Relaxed structures from a DFT study of Ti(NEtMe)4 adsorbed on hydroxylated α-Al2O3(0001), with 15.3 bridging OH per nm²

They can include metastable forms and reference structures, such as a clean host or a free molecule. Learned potentials proposed many of the starting structures, and made any amorphous part.

A slab (Al49C12H53N4O84Ti), relaxed in r2SCAN+rVV10 with the first 35 atoms held:
203
Lattice="12.5758 0 0 -6.2879 10.891 0 0 0 31" pbc="T T F"
Al 0.001 0 5
Al 8.085 1.556 5
Al 3.594 3.112 5
Al -0.897 4.668 5
Al 7.187 6.224 5
Al 2.696 7.78 5
Al -1.796 9.335 5
O 11.002 0.59 5.137
O 1.299 1.069 5.137
O 3.871 1.453 5.137
O 6.511 2.146 5.137
O 9.383 2.625 5.137
O -0.621 3.009 5.137
O 2.019 3.702 5.137
O 4.892 4.181 5.137
O 7.464 4.565 5.137
O -2.472 5.258 5.137
O 0.401 5.737 5.137
O 2.972 6.121 5.137
O 5.612 6.814 5.137
O -4.091 7.293 5.137
O -1.519 7.677 5.137
O 1.121 8.369 5.137
O 3.994 8.848 5.137
O 6.565 9.233 5.137
O -3.37 9.925 5.137
O -0.498 10.404 5.137
O 2.074 10.789 5.137
Al 5.391 1.038 6.002
Al 0.899 2.594 6.002
Al 8.984 4.149 6.002
Al 4.492 5.705 6.002
Al 0.001 7.261 6.002
Al -4.49 8.817 6.002
Al 3.594 10.373 6.002
Al 2.696 0.519 6.28
Al 10.78 2.075 6.281
Al 6.289 3.631 6.281
Al 1.797 5.187 6.282
Al -2.694 6.742 6.281
Al 5.39 8.298 6.281
Al 0.899 9.854 6.28
O 4.276 0.065 7.278
O 6.79 0.56 7.278
O 9.598 0.933 7.28
O -0.217 1.621 7.28
O 2.297 2.115 7.277
O 5.108 2.49 7.278
O 7.869 3.177 7.282
O 10.381 3.671 7.278
O 0.615 4.043 7.278
O 3.377 4.733 7.282
O 5.89 5.227 7.278
O 8.699 5.601 7.279
O -1.115 6.288 7.281
O 1.399 6.782 7.279
O 4.206 7.156 7.282
O 6.969 7.845 7.28
O -3.092 8.338 7.277
O -0.283 8.712 7.277
O 2.479 9.401 7.281
O 4.992 9.894 7.279
O -4.775 10.268 7.279
Al 3.595 3.11 8.149
Al 7.186 6.223 8.15
Al -1.793 9.334 8.147
Al 0.001 -0.001 8.15
Al 8.088 1.555 8.152
Al -0.897 4.665 8.151
Al 2.694 7.778 8.155
Al 5.39 1.04 8.609
Al 0.896 2.595 8.612
Al 8.98 4.15 8.611
Al 4.485 5.707 8.614
Al -0.001 7.257 8.613
Al -4.494 8.818 8.61
Al 3.591 10.371 8.612
O 8.362 0.122 9.466
O 11.184 0.476 9.471
O 1.112 0.963 9.462
O 3.874 1.677 9.456
O 6.696 2.035 9.47
O 9.197 2.522 9.469
O -0.628 3.229 9.461
O 2.202 3.59 9.47
O 4.707 4.077 9.467
O 7.462 4.79 9.466
O -2.293 5.144 9.471
O 0.211 5.624 9.463
O 2.967 6.342 9.473
O 5.794 6.702 9.47
O 8.297 7.19 9.464
O -1.521 7.9 9.46
O 1.305 8.259 9.465
O 3.807 8.742 9.47
O 6.563 9.456 9.464
O -3.185 9.813 9.464
O -0.683 10.302 9.461
Al 2.7 0.518 10.377
Al 10.779 2.072 10.388
Al 6.291 3.631 10.389
Al 1.792 5.18 10.408
Al -2.693 6.742 10.384
Al 5.389 8.297 10.389
Al 0.9 9.852 10.383
Al 12.558 0.019 10.721
Al 8.063 1.577 10.723
Al 3.576 3.135 10.717
Al -0.923 4.685 10.721
Al 7.164 6.245 10.719
Al 2.671 7.791 10.728
Al -1.818 9.356 10.715
O 6.942 0.443 11.615
H 4.826 0.599 11.647
O 9.603 1.105 11.579
O -0.415 1.545 11.62
O 2.458 1.992 11.59
H 0.33 2.171 11.625
O 5.116 2.655 11.569
O 7.665 3.1 11.632
O -2.039 3.554 11.626
H 8.42 3.713 11.65
O 0.612 4.209 11.572
O 3.168 4.647 11.635
O 6.04 5.113 11.611
O 8.704 5.778 11.575
O -1.315 6.216 11.618
O 1.519 6.671 11.583
H -0.553 6.821 11.624
O 4.213 7.324 11.576
O 6.765 7.766 11.63
O -2.94 8.225 11.61
H 7.516 8.383 11.647
O -0.277 8.887 11.561
O 2.275 9.319 11.629
O 5.145 9.781 11.616
O -4.763 10.433 11.564
O -2.216 10.876 11.626
H 3.91 5.274 11.66
H 3.031 9.93 11.653
H 7.35 0.151 12.434
H 2.862 1.697 12.41
H -1.613 3.27 12.441
H 6.433 4.836 12.442
H -2.533 7.94 12.432
H 5.546 9.491 12.438
H 9.749 1.408 12.476
H 5.279 2.922 12.473
H 0.716 4.385 12.511
H 8.839 6.109 12.463
H 1.706 6.42 12.49
H 4.373 7.591 12.48
H -0.144 9.175 12.463
H -4.58 10.675 12.471
H 1.65 8.195 13.742
H 1.197 1.944 13.757
H -2.021 5.16 13.857
H 2.124 3.405 13.992
H 8.245 4.551 13.984
H 3.165 6.066 13.982
H -1.012 1.868 14.085
H -0.844 7.927 14.101
H -2.848 6.634 14.32
C 1.44 2.715 14.5
H -0.232 9.527 14.582
C -2.579 5.621 14.681
C 1.221 7.932 14.72
N 0.206 3.412 14.847
C -0.2 8.456 14.808
C 8.701 4.843 14.933
N 1.304 6.5 14.946
C -0.897 2.474 14.997
C 2.683 6.038 14.97
H 10.746 3.005 15.188
H 2.74 4.999 15.316
H 3.045 1.539 15.371
H 8.897 3.929 15.497
H 7.978 5.434 15.497
H 1.847 8.447 15.469
C 2.148 2.075 15.694
Ti 0.109 5.173 15.661
H 3.29 6.641 15.662
H -0.747 1.771 15.831
N -1.709 5.741 15.836
H -0.618 8.314 15.806
H 1.5 1.361 16.205
H 2.444 2.835 16.422
H -2.753 7.367 16.682
C -2.335 6.388 16.967
H -3.159 5.796 17.387
N 0.678 5.034 17.48
H 1.726 6.816 17.601
H -0.591 3.379 17.7
H 3.42 4.973 17.846
H -1.601 6.548 17.757
C 1.521 5.944 18.228
C 0.167 3.929 18.265
H 0.944 3.206 18.549
C 2.842 5.337 18.698
H 0.968 6.313 19.109
H -0.308 4.29 19.19
H 3.438 6.086 19.223
H 2.682 4.502 19.381

A slab (Al49C12H53N4O84Ti), relaxed in r2SCAN+rVV10 with the first 35 atoms held:
203
Lattice="12.5758 0 0 -6.2879 10.891 0 0 0 31" pbc="T T F"
Al 0.001 0 5
Al 8.085 1.556 5
Al 3.594 3.112 5
Al -0.897 4.668 5
Al 7.187 6.224 5
Al 2.696 7.78 5
Al -1.796 9.335 5
O 11.002 0.59 5.137
O 1.299 1.069 5.137
O 3.871 1.453 5.137
O 6.511 2.146 5.137
O 9.383 2.625 5.137
O -0.621 3.009 5.137
O 2.019 3.702 5.137
O 4.892 4.181 5.137
O 7.464 4.565 5.137
O -2.472 5.258 5.137
O 0.401 5.737 5.137
O 2.972 6.121 5.137
O 5.612 6.814 5.137
O -4.091 7.293 5.137
O -1.519 7.677 5.137
O 1.121 8.369 5.137
O 3.994 8.848 5.137
O 6.565 9.233 5.137
O -3.37 9.925 5.137
O -0.498 10.404 5.137
O 2.074 10.789 5.137
Al 5.391 1.038 6.002
Al 0.899 2.594 6.002
Al 8.984 4.149 6.002
Al 4.492 5.705 6.002
Al 0.001 7.261 6.002
Al -4.49 8.817 6.002
Al 3.594 10.373 6.002
Al 2.695 0.519 6.281
Al 10.78 2.075 6.281
Al 6.289 3.631 6.281
Al 1.797 5.187 6.281
Al -2.694 6.743 6.281
Al 5.39 8.298 6.281
Al 0.899 9.854 6.28
O 4.275 0.066 7.281
O 6.789 0.559 7.278
O 9.598 0.933 7.278
O -0.216 1.621 7.28
O 2.297 2.115 7.279
O 5.106 2.489 7.279
O 7.869 3.177 7.28
O 10.382 3.671 7.278
O 0.615 4.044 7.279
O 3.377 4.733 7.281
O 5.89 5.227 7.278
O 8.699 5.601 7.278
O -1.115 6.289 7.281
O 1.399 6.782 7.278
O 4.207 7.155 7.279
O 6.969 7.845 7.281
O -3.093 8.338 7.279
O -0.284 8.712 7.278
O 2.478 9.401 7.28
O 4.992 9.894 7.278
O -4.775 10.268 7.279
Al 8.087 1.554 8.149
Al 7.187 6.222 8.15
Al -1.795 9.334 8.149
Al 3.594 3.111 8.152
Al -0.896 4.666 8.15
Al 2.696 7.778 8.152
Al -6.288 10.89 8.151
Al 5.386 1.039 8.61
Al 0.897 2.595 8.613
Al 8.981 4.15 8.61
Al 4.487 5.706 8.613
Al -0.002 7.26 8.612
Al -4.497 8.819 8.612
Al 3.591 10.371 8.611
O 8.361 0.122 9.464
O 11.184 0.48 9.465
O 1.112 0.965 9.468
O 3.869 1.676 9.465
O 6.694 2.034 9.466
O 9.197 2.521 9.466
O -0.625 3.231 9.463
O 2.204 3.589 9.471
O 4.706 4.075 9.464
O 7.463 4.788 9.461
O -2.29 5.145 9.467
O 0.214 5.63 9.467
O 2.968 6.341 9.466
O 5.792 6.7 9.474
O 8.298 7.187 9.464
O -1.52 7.901 9.465
O 1.301 8.257 9.468
O 3.805 8.738 9.461
O 6.561 9.456 9.464
O -3.188 9.813 9.469
O -0.685 10.301 9.466
Al 2.694 0.518 10.388
Al 10.78 2.072 10.386
Al 6.289 3.629 10.38
Al 1.798 5.186 10.4
Al -2.695 6.741 10.383
Al 5.383 8.294 10.4
Al 0.9 9.851 10.384
Al 12.553 0.018 10.721
Al 8.062 1.577 10.719
Al 3.573 3.134 10.722
Al -0.921 4.687 10.719
Al 7.164 6.243 10.718
Al 2.675 7.789 10.722
Al -1.821 9.356 10.718
O 6.939 0.444 11.611
H 4.82 0.604 11.646
O 9.6 1.104 11.576
O -0.424 1.539 11.63
O 2.45 2 11.617
H 0.329 2.154 11.649
O 5.115 2.653 11.568
O 7.663 3.097 11.628
O -2.042 3.555 11.615
H 8.417 3.711 11.648
O 0.619 4.204 11.563
O 3.172 4.649 11.632
O 6.047 5.104 11.607
O 8.705 5.767 11.568
O -1.322 6.212 11.62
O 1.545 6.669 11.607
H -0.566 6.823 11.641
O 4.207 7.337 11.59
O 6.769 7.767 11.623
O -2.942 8.223 11.611
H 7.519 8.385 11.643
O -0.283 8.891 11.585
O 2.279 9.323 11.611
O 5.124 9.785 11.586
H 3.039 9.932 11.625
O -4.771 10.434 11.572
O -2.219 10.877 11.63
H 3.908 5.284 11.67
H 7.346 0.176 12.437
H 2.857 1.706 12.435
H -1.631 3.265 12.433
H 6.461 4.795 12.417
H -2.535 7.934 12.432
H 5.452 9.514 12.445
H 9.756 1.4 12.473
H 5.282 2.922 12.471
H 0.801 4.446 12.471
H 8.87 6.036 12.472
H 1.874 6.453 12.489
H 4.288 7.612 12.512
H -0.168 9.243 12.468
H -4.613 10.698 12.477
H -0.044 5.772 13.742
H 5.969 6.592 13.687
H 1.773 9.278 13.811
H 2.106 4.361 13.993
H 0.183 7.469 14.018
H 6.257 8.824 13.958
H 4.259 10.419 14.052
H 4.612 5.723 14.395
C 0.281 6.493 14.503
C 5.322 6.536 14.57
H 1.852 10.864 14.581
C 1.459 9.84 14.702
H 0.359 9.905 14.689
H 11.997 0.157 14.84
N 1.681 6.269 14.846
N 4.625 7.804 14.77
C 5.581 8.896 14.828
C 4.942 10.272 14.892
C 2.013 4.858 14.97
H -1.711 6.532 15.347
H 5.943 6.275 15.442
H 2.974 4.732 15.477
H 1.268 4.315 15.569
Ti 2.879 7.592 15.601
C -0.678 6.423 15.688
H 6.251 8.763 15.699
H 4.375 10.402 15.816
N 1.967 9.227 15.911
H -0.602 5.469 16.213
H -0.464 7.225 16.398
H -0.316 10.553 16.804
H 8.451 0.14 16.947
C 1.773 10.012 17.112
N 3.329 7.005 17.361
H 5.218 7.903 17.408
H 1.406 6.282 17.645
C 0.32 10.105 17.57
H -0.072 9.113 17.8
H 2.979 4.324 17.913
H 2.375 9.565 17.907
C 4.57 7.298 18.043
C 2.335 6.372 18.213
H 5.128 6.394 18.318
H 0.243 10.721 18.468
C 2.736 4.995 18.739
H 4.387 7.862 18.971
H 2.116 7.031 19.071
H 1.915 4.555 19.308
H 3.603 5.05 19.398

A slab (Al49C12H53N4O84Ti), relaxed in r2SCAN+rVV10 with the first 35 atoms held:
203
Lattice="12.5758 0 0 -6.2879 10.891 0 0 0 31" pbc="T T F"
Al 0.001 0 5
Al 8.085 1.556 5
Al 3.594 3.112 5
Al -0.897 4.668 5
Al 7.187 6.224 5
Al 2.696 7.78 5
Al -1.796 9.335 5
O 11.002 0.59 5.137
O 1.299 1.069 5.137
O 3.871 1.453 5.137
O 6.511 2.146 5.137
O 9.383 2.625 5.137
O -0.621 3.009 5.137
O 2.019 3.702 5.137
O 4.892 4.181 5.137
O 7.464 4.565 5.137
O -2.472 5.258 5.137
O 0.401 5.737 5.137
O 2.972 6.121 5.137
O 5.612 6.814 5.137
O -4.091 7.293 5.137
O -1.519 7.677 5.137
O 1.121 8.369 5.137
O 3.994 8.848 5.137
O 6.565 9.233 5.137
O -3.37 9.925 5.137
O -0.498 10.404 5.137
O 2.074 10.789 5.137
Al 5.391 1.038 6.002
Al 0.899 2.594 6.002
Al 8.984 4.149 6.002
Al 4.492 5.705 6.002
Al 0.001 7.261 6.002
Al -4.49 8.817 6.002
Al 3.594 10.373 6.002
Al 2.696 0.519 6.281
Al 10.78 2.075 6.28
Al 6.289 3.631 6.282
Al 1.797 5.187 6.28
Al -2.694 6.743 6.281
Al 5.391 8.298 6.281
Al 0.899 9.854 6.28
O 4.275 0.066 7.282
O 6.789 0.56 7.279
O 9.598 0.933 7.278
O -0.215 1.621 7.281
O 2.299 2.115 7.278
O 5.106 2.489 7.28
O 7.867 3.177 7.282
O 10.381 3.67 7.278
O 0.615 4.045 7.277
O 3.377 4.733 7.28
O 5.89 5.227 7.278
O 8.699 5.6 7.28
O -1.115 6.289 7.28
O 1.399 6.783 7.278
O 4.208 7.157 7.278
O 6.97 7.845 7.28
O -3.092 8.339 7.278
O -0.284 8.712 7.279
O 2.479 9.401 7.279
O 4.993 9.895 7.278
O -4.774 10.268 7.279
Al -0.898 4.665 8.149
Al 2.697 7.778 8.149
Al 8.086 1.555 8.151
Al 3.596 3.111 8.15
Al 7.187 6.222 8.152
Al -1.796 9.335 8.152
Al -6.285 10.889 8.152
Al 5.388 1.039 8.613
Al 0.897 2.593 8.61
Al 8.977 4.151 8.614
Al 4.49 5.705 8.611
Al -0.004 7.262 8.611
Al -4.493 8.817 8.612
Al 3.592 10.374 8.61
O 8.361 0.121 9.459
O 11.187 0.478 9.468
O 1.113 0.964 9.467
O 3.872 1.676 9.469
O 6.689 2.034 9.477
O 9.197 2.519 9.465
O -0.62 3.232 9.461
O 2.202 3.588 9.465
O 4.706 4.075 9.466
O 7.457 4.787 9.465
O -2.288 5.145 9.467
O 0.214 5.633 9.465
O 2.97 6.347 9.461
O 5.794 6.703 9.468
O 8.297 7.188 9.465
O -1.522 7.899 9.466
O 1.304 8.258 9.466
O 3.807 8.746 9.465
O 6.564 9.456 9.465
O -3.187 9.813 9.471
O -0.686 10.298 9.464
Al 2.697 0.517 10.39
Al 10.783 2.073 10.384
Al 6.285 3.63 10.407
Al 1.797 5.186 10.38
Al -2.696 6.74 10.389
Al 5.391 8.298 10.385
Al 0.898 9.853 10.38
Al 12.556 0.02 10.724
Al 8.065 1.576 10.719
Al 3.572 3.126 10.718
Al -0.918 4.688 10.719
Al 7.16 6.241 10.723
Al 2.672 7.802 10.72
Al -1.818 9.354 10.725
O 6.941 0.438 11.6
O 9.606 1.097 11.567
O -0.421 1.541 11.63
O 2.446 1.999 11.612
O 5.1 2.682 11.611
O 7.665 3.095 11.629
O -2.039 3.55 11.601
O 0.623 4.214 11.572
O 3.175 4.663 11.604
O 6.04 5.116 11.615
H 3.935 5.271 11.598
O 8.704 5.766 11.557
O -1.321 6.205 11.631
O 1.547 6.669 11.608
O 4.213 7.328 11.566
O 6.763 7.764 11.631
O -2.943 8.221 11.613
O -0.275 8.878 11.567
O 2.272 9.323 11.628
O 5.144 9.779 11.613
H 3.026 9.937 11.647
O -4.767 10.434 11.571
O -2.216 10.877 11.631
H 4.824 0.601 11.661
H 0.333 2.155 11.654
H 8.407 3.723 11.653
H -0.57 6.822 11.653
H 7.518 8.378 11.651
H 7.349 0.127 12.412
H 2.85 1.71 12.435
H -1.643 3.261 12.427
H 1.941 6.389 12.438
H -2.554 7.931 12.442
H 5.547 9.49 12.435
H 9.779 1.349 12.473
H 5.197 3.056 12.493
H 0.771 4.499 12.473
H 6.387 4.864 12.478
H 8.834 6.019 12.47
H 4.379 7.601 12.468
H -0.107 9.136 12.473
H -4.597 10.697 12.476
H 4.009 5.697 13.659
H 7.085 2.037 13.764
H 3.055 3.588 13.801
H 9.738 4.893 13.792
H 9.013 3.317 13.962
H 4.364 1.456 14.079
H 8.194 6.821 14.249
H 6.516 0.498 14.424
H 8.238 0.943 14.531
C 9.248 4.23 14.518
C 7.211 1.335 14.601
C 4.533 5.534 14.607
H 5.46 6.113 14.566
C 3.564 3.36 14.749
N 4.804 4.117 14.81
H 2.776 1.362 14.854
C 3.748 1.86 14.887
N 8.005 4.83 14.986
H -1.399 3.521 15.22
C 8.12 6.259 15.196
H 3.91 5.942 15.419
H 2.884 3.716 15.546
C 10.239 3.905 15.633
Ti 6.504 3.811 15.679
H 7.244 6.646 15.724
H 4.228 1.601 15.833
H -3.576 6.519 15.803
N 6.938 1.974 15.869
H -2.098 4.789 16.229
H 9.825 3.144 16.298
H 2.457 10.862 16.575
H 6.241 0.235 16.792
C 6.918 1.079 17.007
C 8.289 0.531 17.393
H 4.077 4.328 17.417
N 6.164 4.399 17.462
H 8.962 1.345 17.666
H 8.208 4.27 17.807
H 6.492 1.621 17.855
C 4.884 4.582 18.106
H 7.565 6.678 18.17
H 1.914 10.747 18.247
C 7.3 4.536 18.36
H 4.72 5.615 18.441
H 4.789 3.936 18.992
C 7.474 5.93 18.958
H 7.209 3.803 19.18
H 8.376 5.967 19.572
H 6.631 6.203 19.593

A slab (Al49C12H53N4O84Ti), relaxed in r2SCAN+rVV10 with the first 35 atoms held:
203
Lattice="12.5758 0 0 -6.2879 10.891 0 0 0 31" pbc="T T F"
Al 0.001 0 5
Al 8.085 1.556 5
Al 3.594 3.112 5
Al -0.897 4.668 5
Al 7.187 6.224 5
Al 2.696 7.78 5
Al -1.796 9.335 5
O 11.002 0.59 5.137
O 1.299 1.069 5.137
O 3.871 1.453 5.137
O 6.511 2.146 5.137
O 9.383 2.625 5.137
O -0.621 3.009 5.137
O 2.019 3.702 5.137
O 4.892 4.181 5.137
O 7.464 4.565 5.137
O -2.472 5.258 5.137
O 0.401 5.737 5.137
O 2.972 6.121 5.137
O 5.612 6.814 5.137
O -4.091 7.293 5.137
O -1.519 7.677 5.137
O 1.121 8.369 5.137
O 3.994 8.848 5.137
O 6.565 9.233 5.137
O -3.37 9.925 5.137
O -0.498 10.404 5.137
O 2.074 10.789 5.137
Al 5.391 1.038 6.002
Al 0.899 2.594 6.002
Al 8.984 4.149 6.002
Al 4.492 5.705 6.002
Al 0.001 7.261 6.002
Al -4.49 8.817 6.002
Al 3.594 10.373 6.002
Al 2.696 0.519 6.28
Al 10.78 2.075 6.281
Al 6.289 3.631 6.28
Al 1.797 5.187 6.281
Al -2.694 6.743 6.281
Al 5.39 8.299 6.281
Al 0.899 9.854 6.281
O 4.276 0.065 7.28
O 6.789 0.558 7.278
O 9.598 0.932 7.279
O -0.216 1.621 7.281
O 2.297 2.115 7.277
O 5.107 2.489 7.277
O 7.868 3.177 7.28
O 10.382 3.67 7.278
O 0.614 4.045 7.277
O 3.377 4.734 7.278
O 5.891 5.228 7.277
O 8.7 5.601 7.278
O -1.114 6.289 7.28
O 1.399 6.783 7.279
O 4.208 7.157 7.281
O 6.97 7.845 7.281
O -3.093 8.338 7.279
O -0.283 8.712 7.279
O 2.479 9.4 7.281
O 4.992 9.894 7.279
O -4.775 10.268 7.28
Al 3.594 3.111 8.146
Al 7.188 6.222 8.149
Al 0.002 -0.001 8.152
Al 8.086 1.554 8.15
Al -0.896 4.666 8.151
Al 2.696 7.778 8.153
Al -1.795 9.333 8.151
Al 5.387 1.037 8.61
Al 0.898 2.595 8.611
Al 8.982 4.149 8.61
Al 4.487 5.707 8.611
Al -0.002 7.26 8.612
Al -4.494 8.819 8.612
Al 3.591 10.372 8.612
O 8.36 0.119 9.465
O 11.186 0.476 9.47
O 1.111 0.963 9.465
O 3.869 1.676 9.459
O 6.695 2.032 9.466
O 9.195 2.518 9.463
O -0.621 3.231 9.462
O 2.204 3.595 9.461
O 4.707 4.076 9.459
O 7.464 4.788 9.461
O -2.289 5.145 9.466
O 0.213 5.63 9.466
O 2.97 6.344 9.468
O 5.794 6.701 9.471
O 8.297 7.188 9.466
O -1.521 7.901 9.464
O 1.304 8.257 9.469
O 3.807 8.745 9.469
O 6.563 9.456 9.467
O -3.187 9.813 9.469
O -0.685 10.3 9.468
Al 2.697 0.52 10.388
Al 10.778 2.073 10.382
Al 6.291 3.627 10.38
Al 1.794 5.182 10.398
Al -2.694 6.74 10.383
Al 5.39 8.298 10.389
Al 0.899 9.851 10.387
Al 12.556 0.024 10.726
Al 8.063 1.574 10.722
Al 3.575 3.135 10.711
Al -0.914 4.684 10.722
Al 7.164 6.24 10.718
Al 2.671 7.795 10.724
Al -1.82 9.357 10.723
O 6.939 0.442 11.613
H 4.818 0.607 11.646
O 9.604 1.096 11.568
O -0.422 1.548 11.63
O 2.434 2.012 11.579
H 0.326 2.172 11.637
O 5.113 2.653 11.558
O 7.663 3.096 11.627
O 10.522 3.553 11.593
H 8.418 3.708 11.648
O 0.622 4.223 11.582
O 3.179 4.654 11.622
O 6.041 5.103 11.601
H 3.928 5.274 11.632
O 8.704 5.769 11.572
O -1.321 6.214 11.618
O 1.54 6.669 11.604
H -0.563 6.824 11.624
O 4.212 7.329 11.578
O 6.765 7.761 11.632
O -2.944 8.223 11.613
O -0.28 8.88 11.573
O 2.271 9.319 11.632
O 5.148 9.779 11.62
O -4.765 10.435 11.569
O -2.221 10.88 11.63
H 7.521 8.372 11.651
H 3.022 9.936 11.651
H 7.341 0.156 12.436
H 2.769 1.787 12.448
H -1.664 3.271 12.423
H 6.437 4.803 12.423
H -2.537 7.933 12.433
H 5.56 9.49 12.438
H 9.774 1.359 12.472
H 5.272 2.909 12.466
H 0.794 4.462 12.5
H 8.854 6.048 12.475
H 1.867 6.39 12.463
H 4.332 7.641 12.475
H -0.114 9.151 12.475
H -4.575 10.667 12.478
H -1.249 4.865 13.722
H 5.811 6.455 13.744
H 1.343 1.426 13.834
H 4.047 1.532 13.869
H 3.572 5.428 13.911
H -0.057 6.819 13.891
H -0.495 3.32 14.119
C -0.73 4.315 14.52
H 3.57 7.059 14.596
C 5.471 6.061 14.703
C 3.971 2.069 14.827
H 4.641 2.931 14.792
N 0.521 5.009 14.818
H 5.886 5.057 14.84
C 3.944 6.028 14.754
C 1.576 1.528 14.907
C 0.329 6.452 14.852
H -3.584 10.561 14.994
N 2.628 2.514 15.124
H 1.275 6.96 15.055
H 0.652 1.918 15.36
H 9.962 3.692 15.392
H -5.303 10.393 15.357
C 1.856 0.147 15.492
H 5.88 6.698 15.49
H 4.364 1.385 15.592
H -0.383 6.768 15.631
C -1.675 4.152 15.711
Ti 2.013 4.198 15.785
N 3.396 5.495 15.991
H -1.914 5.117 16.162
H -1.224 3.523 16.481
H 2.077 0.203 16.56
H 3.618 7.3 17.063
C 3.801 6.219 17.174
H 4.867 6.093 17.398
N 1.42 3.865 17.572
H 0.533 5.767 17.621
H 0.068 1.444 17.702
H 2.474 2.114 17.902
H 3.239 5.864 18.037
C 0.634 4.877 18.248
C 1.694 2.7 18.394
H -0.383 4.541 18.493
C 0.476 1.812 18.645
H -0.315 2.351 19.168
H 1.114 5.186 19.189
H 0.75 0.95 19.258
H 2.106 3.026 19.362

The free adsorbate (C12H32N4Ti), relaxed in r2SCAN+rVV10:
49
C12H32N4Ti
Ti 0.004 0.166 0.118
C -0.098 3.174 -1.679
C 1.265 2.525 -1.547
N 1.258 1.331 -0.733
C 2.589 0.776 -0.575
H -0.815 2.494 -2.14
H -0.49 3.454 -0.7
H -0.026 4.074 -2.293
H 1.973 3.251 -1.116
H 1.661 2.287 -2.549
H 2.561 -0.141 0.027
H 3.042 0.514 -1.544
H 3.267 1.478 -0.068
C -3.543 -0.876 -0.934
C -2.575 0.232 -1.339
N -1.782 0.743 -0.234
C -2.5 1.672 0.612
H -4.126 -1.218 -1.793
H -4.244 -0.536 -0.17
H -2.986 -1.725 -0.534
H -1.901 -0.155 -2.11
H -3.132 1.062 -1.802
H -1.858 2.015 1.426
H -3.398 1.227 1.062
H -2.824 2.557 0.043
C 1.779 -2.617 -2.259
C 0.512 -1.793 -2.036
N 0.155 -1.595 -0.643
C -0.142 -2.824 0.059
H 2.624 -2.173 -1.73
H 1.659 -3.643 -1.907
H 2.021 -2.659 -3.323
H -0.326 -2.28 -2.566
H 0.642 -0.809 -2.5
H -0.558 -2.608 1.045
H 0.744 -3.454 0.215
H -0.881 -3.429 -0.49
C 2.271 -0.27 3.44
C 1.354 0.756 2.777
N 0.268 0.171 2.015
C -0.745 -0.465 2.832
H 3.088 0.229 3.965
H 1.734 -0.88 4.167
H 2.7 -0.937 2.689
H 1.943 1.387 2.107
H 0.941 1.423 3.552
H -1.603 -0.753 2.216
H -0.385 -1.373 3.336
H -1.115 0.22 3.61
